Relaxed structures from a DFT study of the asymmetric 40.5° grain boundary (5 -14 3)/(-5 -13 6) (Σ23) in CsCl-type NiAl

They can include metastable forms and reference structures, such as a clean host or a free molecule. Learned potentials proposed many of the starting structures, and made any amorphous part.

A form of the boundary (166 Al and 166 Ni atoms), relaxed in r2SCAN:
332
Lattice="9.498 0 0.0022 0.8635 13.095 -0.0003 1.573 -1.0906 32.0523" pbc="T T T"
Ni 3.028 4.182 0.102
Al 7.769 4.179 0.081
Al 4.317 12.556 0.285
Ni 9.063 12.558 0.293
Ni 4.752 7.837 0.51
Al 9.498 7.822 0.468
Al 5.185 3.094 0.635
Ni 0.427 3.099 0.657
Al 1.723 11.478 0.857
Ni 6.483 11.483 0.882
Al 6.91 6.741 1.026
Ni 2.17 6.746 1.067
Al 2.588 2.019 1.211
Ni 7.341 2.007 1.225
Ni 3.89 10.402 1.434
Al 8.633 10.394 1.425
Al 4.332 5.664 1.594
Ni 9.068 5.653 1.606
Ni 4.742 0.944 1.78
Al 9.484 0.941 1.802
Ni 1.293 9.3 1.982
Al 6.053 9.322 1.993
Ni 6.476 4.574 2.138
Al 1.725 4.58 2.16
Ni 3.023 12.967 2.371
Al 7.759 12.963 2.388
Ni 8.207 8.221 2.53
Al 3.448 8.243 2.574
Ni 3.898 3.494 2.702
Al 8.625 3.487 2.729
Al 5.201 11.897 2.936
Ni 9.911 11.889 2.944
Al 0.864 7.146 3.112
Ni 5.61 7.165 3.106
Ni 1.284 2.425 3.279
Al 6.048 2.404 3.279
Al 2.58 10.792 3.468
Ni 7.337 10.802 3.531
Ni 3.037 6.054 3.658
Al 7.778 6.052 3.652
Ni 8.157 1.339 3.936
Al 3.425 1.355 3.887
Al 9.492 9.702 4.049
Ni 4.762 9.741 4.07
Al 5.199 4.963 4.238
Ni 9.918 4.976 4.24
Al 0.865 0.297 4.438
Ni 5.615 0.3 4.522
Al 6.887 8.651 4.639
Ni 2.124 8.655 4.672
Ni 7.352 3.842 4.772
Al 2.589 3.868 4.771
Ni 3.883 12.263 4.926
Al 8.586 12.293 5.052
Ni 9.089 7.54 5.189
Al 4.317 7.58 5.206
Ni 4.763 2.817 5.269
Al 9.484 2.827 5.374
Ni 1.28 11.207 5.497
Ni 6.445 6.499 5.597
Al 1.743 6.48 5.694
Al 6.029 11.186 5.669
Ni 2.051 1.824 6.147
Al 3.46 10.101 6.081
Ni 8.226 10.122 6.07
Ni 3.829 5.389 6.223
Al 6.827 1.854 6.325
Al 8.534 5.328 6.33
Ni 9.019 0.672 6.43
Al 4.26 0.716 6.461
Ni 1.339 4.369 6.748
Ni 6.088 4.334 6.787
Al 10.364 9.04 6.899
Ni 5.543 9.017 6.992
Al 2.633 12.608 6.979
Al 7.716 7.794 7.123
Ni 3.006 7.877 7.22
Ni 7.334 12.592 7.238
Al 3.737 3.246 7.39
Ni 8.509 3.269 7.523
Al 9.663 11.707 7.649
Al 5.36 6.486 7.748
Ni 10.023 6.645 7.73
Al 7.704 10.202 8.325
Ni 3.302 10.211 8.395
Al 4.937 12.063 8.385
Al 9.93 1.457 8.485
Ni 2.786 1.054 8.591
Ni 5.232 1.324 8.601
Al 2.776 5.697 8.585
Ni 7.609 5.666 8.683
Al 6.469 3.406 8.841
Ni 1.749 3.437 8.854
Ni 4.144 7.728 9.323
Ni 10.313 9.892 9.307
Al 7.389 0.825 9.436
Al 8.955 7.832 9.372
Al 5.45 9.694 9.445
Al 2.204 12.052 9.584
Ni 6.837 11.897 9.748
Al 9.791 5.146 9.807
Ni 5.056 5.191 9.904
Al 3.838 2.939 9.973
Ni 8.647 2.958 9.983
Ni 1.65 7.27 10.202
Al 6.397 7.242 10.254
Al 2.894 9.351 10.573
Ni 7.682 9.42 10.61
Al 9.046 11.47 10.621
Ni 4.264 11.406 10.732
Al 4.573 0.472 10.797
Ni 9.397 0.495 10.863
Al 1.316 2.504 10.989
Ni 6.006 2.496 11.006
Ni 2.506 4.713 11.035
Al 7.254 4.693 11.113
Al 3.797 6.74 11.414
Ni 8.546 6.765 11.426
Al 9.881 8.915 11.636
Ni 5.096 8.833 11.67
Ni 1.667 11.065 11.788
Ni 6.845 0.018 11.92
Al 6.385 10.984 11.889
Al 2.102 0.027 11.991
Al 8.13 2.124 12.156
Ni 9.44 4.236 12.221
Ni 3.414 2.115 12.254
Al 4.676 4.232 12.262
Al 1.225 6.313 12.455
Ni 5.976 6.313 12.538
Ni 2.516 8.385 12.77
Al 7.276 8.411 12.78
Ni 8.579 10.539 12.937
Al 3.799 10.516 12.975
Al 8.991 -0.444 13.108
Ni 5.095 12.648 13.102
Al 5.549 1.646 13.284
Ni 0.804 1.662 13.25
Al 2.076 3.783 13.409
Ni 6.804 3.774 13.412
Ni 3.368 5.844 13.645
Al 8.13 5.851 13.648
Al 4.678 7.943 13.903
Ni 9.456 7.938 13.871
Ni 5.957 10.054 14.094
Al 10.733 10.063 14.069
Al 7.262 12.186 14.235
Ni 2.502 12.172 14.26
Ni 7.696 1.198 14.384
Al 2.939 1.186 14.45
Al 8.982 3.317 14.546
Ni 4.22 3.318 14.575
Ni 10.285 5.397 14.735
Al 5.531 5.41 14.782
Al 2.091 7.488 15.022
Ni 6.854 7.504 15.037
Ni 3.382 9.59 15.23
Al 8.146 9.603 15.199
Ni 9.419 11.713 15.342
Al 4.668 11.719 15.386
Ni 5.104 0.735 15.548
Al 9.854 0.744 15.537
Ni 1.627 2.865 15.695
Al 6.395 2.852 15.697
Ni 7.694 4.949 15.893
Al 2.929 4.961 15.919
Al 9.013 7.042 16.133
Ni 4.248 7.054 16.159
Ni 10.315 9.138 16.357
Al 5.547 9.151 16.355
Al 2.088 11.259 16.515
Ni 6.837 11.268 16.504
Ni 2.523 0.29 16.71
Al 7.274 0.284 16.666
Ni 8.559 2.414 16.822
Al 3.796 2.401 16.853
Ni 5.088 4.499 17.015
Al 9.851 4.515 17.03
Ni 1.657 6.606 17.317
Al 6.411 6.593 17.27
Al 2.959 8.686 17.506
Ni 7.722 8.686 17.477
Al 9.002 10.817 17.602
Ni 4.246 10.805 17.668
Al 4.679 -0.183 17.817
Ni 9.44 -0.169 17.792
Al 1.209 1.94 17.983
Ni 5.984 1.949 17.957
Al 7.264 4.06 18.149
Ni 2.485 4.065 18.181
Al 3.812 6.152 18.404
Ni 8.573 6.159 18.407
Ni 5.137 8.229 18.64
Al 9.865 8.22 18.643
Ni 11.138 10.341 18.802
Al 6.393 10.357 18.768
Al 2.951 12.447 18.943
Ni 6.847 -0.645 18.95
Ni 3.363 1.464 19.115
Al 8.143 1.487 19.077
Al 4.666 3.593 19.272
Ni 9.426 3.619 19.282
Ni 5.966 5.69 19.514
Al 10.717 5.69 19.596
Ni 2.501 7.767 19.831
Al 7.266 7.771 19.79
Ni 8.528 9.889 19.798
Al 3.812 9.879 19.896
Ni 5.096 11.985 20.132
Al 9.84 11.976 20.061
Al 5.557 1.02 20.163
Ni 10.275 0.938 20.264
Al 2.061 3.088 20.416
Ni 6.846 3.17 20.382
Ni 3.396 5.238 20.626
Al 8.144 5.263 20.637
Al 4.688 7.31 20.939
Ni 9.436 7.29 21.017
Ni 5.936 9.507 21.046
Al 10.626 9.499 21.063
Ni 2.545 11.508 21.189
Ni 7.678 0.597 21.32
Al 7.369 11.531 21.255
Al 2.895 0.533 21.431
Ni 4.26 2.583 21.442
Al 9.048 2.652 21.479
Ni 10.291 4.733 21.85
Al 5.545 4.762 21.798
Ni 6.886 6.812 22.148
Ni 3.295 9.045 22.069
Al 8.104 9.064 22.079
Al 2.151 6.857 22.245
Ni 5.105 0.106 22.304
Al 9.738 -0.048 22.468
Al 6.491 2.31 22.607
Al 4.553 11.178 22.616
Ni 1.628 2.111 22.745
Al 2.987 4.171 22.68
Ni 7.798 4.276 22.729
Al 5.473 8.597 23.211
Ni 10.193 8.566 23.198
Ni 4.333 6.337 23.369
Al 9.166 6.306 23.467
Ni 6.71 10.679 23.451
Ni 9.156 10.949 23.461
Al 2.012 10.547 23.567
Al 7.005 -0.06 23.667
Al 4.238 1.801 23.727
Ni 8.639 1.792 23.657
Ni 1.918 5.358 24.322
Al 6.582 5.517 24.304
Al 2.278 0.296 24.403
Ni 3.433 8.734 24.529
Al 8.205 8.757 24.662
Ni 4.607 -0.589 24.814
Ni 8.936 4.126 24.831
Al 4.226 4.209 24.929
Al 9.309 -0.605 25.073
Ni 6.398 2.987 25.06
Al 1.578 2.963 25.153
Ni 10.603 7.634 25.304
Ni 5.854 7.669 25.265
Ni 2.923 11.332 25.622
Al 7.682 11.287 25.591
Al 3.408 6.675 25.722
Al 5.115 10.149 25.727
Ni 8.113 6.614 25.828
Ni 9.891 10.179 25.905
Ni 3.716 1.882 25.982
Al 8.482 1.902 25.971
Al 5.913 0.817 26.383
Al 10.199 5.523 26.358
Ni 5.497 5.504 26.455
Ni 10.661 0.796 26.555
Al 2.458 9.176 26.678
Al 7.624 4.423 26.846
Ni 7.179 9.186 26.783
Ni 2.853 4.463 26.862
Al 3.356 -0.29 27
Ni 8.059 -0.259 27.126
Al 9.353 8.135 27.281
Ni 4.59 8.161 27.28
Ni 9.818 3.349 27.38
Al 5.054 3.352 27.413
Ni 6.327 11.704 27.53
Al 11.077 11.706 27.614
Ni 2.023 7.027 27.812
Al 6.743 7.041 27.814
Al 2.45 2.301 28.003
Ni 7.18 2.262 27.982
Ni 3.785 10.664 28.116
Al 8.516 10.648 28.165
Ni 8.905 5.949 28.394
Al 4.164 5.951 28.399
Ni 4.605 1.201 28.521
Al 9.362 1.212 28.584
Al 5.894 9.599 28.772
Ni 10.657 9.578 28.773
Ni 6.332 4.838 28.946
Al 11.078 4.857 28.94
Ni 2.03 0.115 29.108
Al 6.74 0.106 29.116
Al 3.317 8.516 29.323
Ni 8.044 8.509 29.35
Ni 3.734 3.782 29.522
Al 8.493 3.761 29.478
Al 4.182 -0.96 29.664
Ni 8.919 -0.963 29.681
Ni 5.465 7.429 29.914
Al 10.217 7.423 29.892
Al 5.888 2.681 30.059
Ni 10.649 2.703 30.07
Al 2.457 11.062 30.25
Ni 7.2 11.059 30.272
Ni 2.873 6.35 30.445
Al 7.609 6.339 30.458
Al 3.309 1.609 30.627
Ni 8.052 1.601 30.618
Ni 4.6 9.996 30.827
Al 9.354 9.985 30.841
Al 5.032 5.262 31.026
Ni 9.772 5.258 30.985
Ni 5.458 0.52 31.17
Al 10.219 0.525 31.195
Al 6.756 8.909 31.416
Ni 11.515 8.904 31.395
Ni 7.19 4.166 31.542
Al 2.444 4.181 31.584
Ni 2.879 -0.555 31.759
Al 7.625 -0.553 31.767
Al 4.172 7.824 31.971
Ni 8.913 7.821 31.95

A form of the boundary (160 Al and 160 Ni atoms), relaxed in r2SCAN:
320
Lattice="9.498 0 0.009 0.8635 13.095 0.0035 4.4517 5.6561 30.9225" pbc="T T T"
Al 0.432 6.548 0
Ni 0.874 1.826 0.181
Al 5.622 1.822 0.177
Al 2.152 10.184 0.378
Ni 6.899 10.194 0.415
Ni 2.6 5.472 0.594
Al 7.346 5.457 0.554
Al 3.031 0.738 0.737
Ni 7.772 0.742 0.768
Al 9.061 9.101 0.939
Ni 4.32 9.112 0.972
Al 4.756 4.38 1.121
Ni 9.511 4.389 1.16
Ni 6.046 12.746 1.333
Al 1.295 12.751 1.31
Ni 1.721 8.024 1.529
Al 6.473 8.025 1.511
Al 2.177 3.306 1.682
Ni 6.919 3.295 1.709
Ni 3.447 11.676 1.886
Al 8.191 11.675 1.901
Ni 8.625 6.938 2.071
Al 3.885 6.957 2.086
Ni 4.34 2.209 2.235
Al 9.08 2.222 2.252
Al 5.594 10.597 2.478
Ni 10.351 10.595 2.453
Ni 6.05 5.858 2.625
Al 1.283 5.878 2.678
Ni 1.745 1.129 2.797
Al 6.479 1.127 2.825
Al 3.025 9.524 3.025
Ni 7.75 9.516 3.024
Ni 3.458 4.812 3.204
Al 8.213 4.788 3.214
Al 4.758 13.148 3.386
Ni 9.494 13.158 3.385
Ni 5.17 8.436 3.608
Al 9.905 8.42 3.574
Ni 0.883 3.696 3.768
Al 5.632 3.696 3.757
Al 2.132 12.084 3.968
Ni 6.87 12.066 4.012
Al 7.323 7.346 4.146
Ni 2.583 7.375 4.182
Al 3.042 2.628 4.273
Ni 7.786 2.6 4.331
Al 9.054 11.006 4.516
Ni 4.307 11.027 4.585
Al 4.727 6.296 4.734
Ni 9.437 6.295 4.812
Ni 5.222 1.489 4.902
Al 9.946 1.511 4.864
Ni 1.702 9.913 5.024
Al 6.421 9.925 5.125
Al 2.149 5.215 5.316
Ni 6.936 5.194 5.287
Ni 3.486 13.579 5.392
Al 8.206 13.533 5.471
Ni 8.587 8.844 5.618
Ni 4.319 4.131 5.733
Al 3.844 8.835 5.75
Al 9.109 4.106 5.811
Ni 6.019 7.792 6.129
Al 10.762 7.743 6.207
Ni 10.269 12.489 6.151
Al 5.565 12.469 6.308
Ni 1.74 2.995 6.352
Al 6.504 3.026 6.413
Al 2.977 11.445 6.541
Ni 7.739 11.358 6.538
Al 3.959 2.003 6.818
Ni 8.695 1.953 6.853
Ni 3.39 6.68 6.953
Al 8.141 6.684 7.013
Al 9.968 10.227 7.092
Al 5.573 5.519 7.269
Ni 5.141 10.238 7.268
Ni 10.336 5.538 7.384
Al 2.314 13.907 7.47
Ni 7.087 13.994 7.539
Al 3.199 4.313 7.847
Al 7.385 9.312 7.818
Ni 7.963 4.249 7.877
Ni 5.952 7.564 8.483
Ni 10.921 7.813 8.531
Al 2.886 9.741 8.485
Al 8.715 12.269 8.508
Ni 4.017 12.125 8.64
Ni 5.45 3.285 8.7
Al 10.225 3.349 8.706
Ni 11.04 11.793 8.688
Ni 10.011 14.231 9.012
Al 5.273 14.132 9.093
Al 3.673 7.34 9.378
Ni 8.424 7.524 9.371
Ni 2.106 5.471 9.463
Al 6.915 5.551 9.455
Al 6.207 11.573 9.495
Ni 4.889 9.529 9.727
Al 9.704 9.67 9.662
Al 7.706 2.846 9.933
Ni 2.995 2.9 9.966
Al 2.666 13.699 10.048
Ni 7.484 13.718 10.046
Ni 9.114 4.942 10.288
Al 4.376 4.878 10.359
Al 10.385 7.031 10.703
Al 7.021 9.033 10.654
Ni 5.633 6.986 10.822
Ni 2.314 9.019 10.788
Al 3.458 11.186 10.843
Ni 8.234 11.211 10.921
Ni 9.977 2.382 11.125
Al 9.644 13.231 11.09
Al 5.229 2.358 11.232
Ni 4.835 13.189 11.157
Ni 6.538 4.443 11.547
Al 11.275 4.408 11.522
Ni 3.095 6.514 11.734
Al 7.876 6.567 11.746
Al 4.404 8.66 11.934
Ni 9.131 8.731 11.872
Ni 5.721 10.75 11.988
Al 10.463 10.763 12.049
Al 6.995 12.868 12.235
Ni 11.775 12.845 12.31
Al 3.518 14.981 12.342
Ni 8.286 14.997 12.302
Ni 3.96 3.957 12.648
Al 8.717 3.974 12.571
Al 5.259 6.044 12.931
Ni 10.018 6.044 12.881
Ni 6.562 8.196 13.033
Al 11.29 8.183 13.046
Ni 3.093 10.295 13.162
Al 7.841 10.306 13.192
Ni 9.162 12.407 13.343
Al 4.407 12.375 13.381
Ni 5.647 14.508 13.501
Al 10.432 14.537 13.482
Al 6.124 3.491 13.771
Ni 10.875 3.501 13.758
Al 2.679 5.601 13.994
Ni 7.453 5.582 13.995
Ni 3.952 7.73 14.152
Al 8.719 7.723 14.157
Al 5.264 9.845 14.316
Ni 9.988 9.83 14.334
Al 11.296 11.933 14.514
Ni 6.559 11.958 14.483
Ni 3.074 14.056 14.642
Al 7.834 14.076 14.642
Al 3.532 3.049 14.898
Ni 8.29 3.053 14.863
Al 9.593 5.143 15.123
Ni 4.848 5.125 15.162
Al 6.133 7.256 15.294
Ni 10.878 7.268 15.297
Al 2.672 9.379 15.459
Ni 7.421 9.379 15.459
Ni 3.964 11.49 15.62
Al 8.71 11.501 15.623
Al 5.249 13.615 15.794
Ni 9.994 13.633 15.756
Al 11.311 15.708 16.019
Ni 6.552 15.704 16.055
Al 7.009 4.682 16.275
Ni 11.769 4.701 16.275
Al 3.546 6.824 16.403
Ni 8.283 6.8 16.434
Ni 4.854 8.927 16.584
Al 9.579 8.912 16.601
Al 6.123 11.034 16.76
Ni 10.89 11.027 16.765
Ni 7.389 13.175 16.922
Al 12.163 13.156 16.923
Al 8.718 15.266 17.146
Ni 3.967 15.257 17.159
Al 4.411 4.221 17.435
Ni 9.195 4.249 17.416
Al 10.435 6.382 17.536
Ni 5.68 6.351 17.574
Al 7.001 8.451 17.725
Ni 11.749 8.462 17.755
Al 3.552 10.574 17.871
Ni 8.28 10.561 17.884
Ni 4.825 12.713 18.036
Al 9.584 12.714 17.986
Al 6.126 14.783 18.346
Ni 10.882 14.8 18.269
Ni 6.557 3.76 18.615
Al 11.324 3.776 18.575
Ni 3.067 5.913 18.607
Al 7.847 5.889 18.682
Al 4.38 7.995 18.868
Ni 9.122 8.008 18.929
Ni 5.711 10.027 19.046
Al 10.438 10.097 18.983
Al 6.967 12.191 19.171
Ni 11.747 12.243 19.183
Al 3.568 14.349 19.395
Ni 8.304 14.314 19.37
Al 9.613 16.4 19.685
Al 5.199 5.526 19.827
Ni 10.008 5.568 19.761
Ni 4.865 16.375 19.792
Ni 6.608 7.546 19.996
Al 11.385 7.571 20.074
Ni 12.528 9.739 20.13
Ni 9.209 11.771 20.096
Al 4.458 11.726 20.215
Al 7.822 9.725 20.263
Ni 5.728 13.815 20.629
Al 10.466 13.88 20.558
Ni 7.358 5.04 20.871
Al 12.177 5.058 20.869
Al 7.136 15.912 20.984
Ni 11.847 15.857 20.952
Ni 9.953 9.228 21.19
Al 5.139 9.088 21.256
Al 8.635 7.184 21.423
Ni 6.418 11.233 21.546
Al 11.17 11.417 21.54
Al 7.927 13.206 21.463
Ni 12.736 13.286 21.454
Al 9.57 4.626 21.824
Ni 4.831 4.527 21.905
Ni 3.802 6.965 22.229
Al 4.618 15.408 22.211
Ni 9.392 15.472 22.217
Ni 10.825 6.632 22.277
Al 6.127 6.489 22.409
Al 11.957 9.016 22.432
Ni 3.921 10.944 22.386
Ni 8.89 11.193 22.435
Ni 6.88 14.508 23.04
Al 7.457 9.445 23.099
Al 11.643 14.444 23.07
Ni 7.755 4.763 23.379
Al 12.528 4.851 23.447
Ni 4.506 13.219 23.533
Ni 9.701 8.52 23.65
Al 9.27 13.238 23.649
Al 4.875 8.53 23.825
Al 6.701 12.074 23.904
Ni 11.452 12.077 23.965
Ni 6.147 16.804 24.064
Al 10.884 16.754 24.099
Al 11.866 7.313 24.376
Ni 7.103 7.4 24.379
Al 8.338 15.732 24.504
Al 9.277 6.288 24.609
Ni 13.102 15.762 24.565
Al 4.08 11.014 24.71
Ni 4.573 6.268 24.766
Ni 8.824 10.966 24.789
Al 5.733 14.652 25.106
Al 10.998 9.922 25.167
Ni 10.523 14.627 25.185
Ni 6.256 9.913 25.299
Al 6.636 5.224 25.446
Ni 11.357 5.178 25.525
Al 12.693 13.542 25.601
Ni 7.906 13.564 25.63
Al 8.422 8.833 25.792
Ni 13.14 8.844 25.893
Ni 9.62 17.268 26.015
Ni 5.405 12.462 26.105
Al 4.896 17.246 26.053
Al 10.115 12.462 26.183
Ni 10.535 7.731 26.332
Al 5.788 7.752 26.401
Al 11.8 16.129 26.644
Ni 7.056 16.157 26.586
Ni 12.259 11.382 26.735
Al 7.519 11.411 26.771
Ni 7.972 6.692 26.905
Al 12.71 6.673 26.949
Ni 13.959 15.061 27.149
Al 9.21 15.061 27.161
Al 4.937 10.337 27.343
Ni 9.673 10.321 27.309
Ni 5.349 5.599 27.532
Al 10.084 5.61 27.531
Ni 11.384 13.945 27.713
Al 6.63 13.97 27.703
Ni 7.092 9.241 27.893
Al 11.818 9.234 27.892
Al 8.363 17.631 28.092
Ni 13.098 17.629 28.121
Al 13.559 12.879 28.239
Ni 8.792 12.9 28.292
Al 9.248 8.16 28.439
Ni 4.491 8.162 28.464
Al 5.763 16.535 28.665
Ni 10.502 16.549 28.682
Ni 6.217 11.819 28.846
Al 10.957 11.8 28.831
Al 6.652 7.082 29.016
Ni 11.395 7.081 29.032
Ni 7.923 15.462 29.208
Al 12.665 15.451 29.235
Al 8.369 10.733 29.406
Ni 13.121 10.733 29.388
Ni 8.797 6.012 29.585
Al 13.547 6.007 29.607
Ni 5.331 14.368 29.757
Al 10.086 14.378 29.796
Ni 10.522 9.645 29.945
Al 5.781 9.656 29.979
Ni 7.07 18.015 30.149
Al 11.812 18.019 30.18
Ni 12.242 13.285 30.323
Al 7.497 13.3 30.363
Ni 7.943 8.563 30.502
Al 12.691 8.573 30.539
Al 9.22 16.935 30.74
Ni 13.968 16.931 30.736
Ni 9.632 12.204 30.922
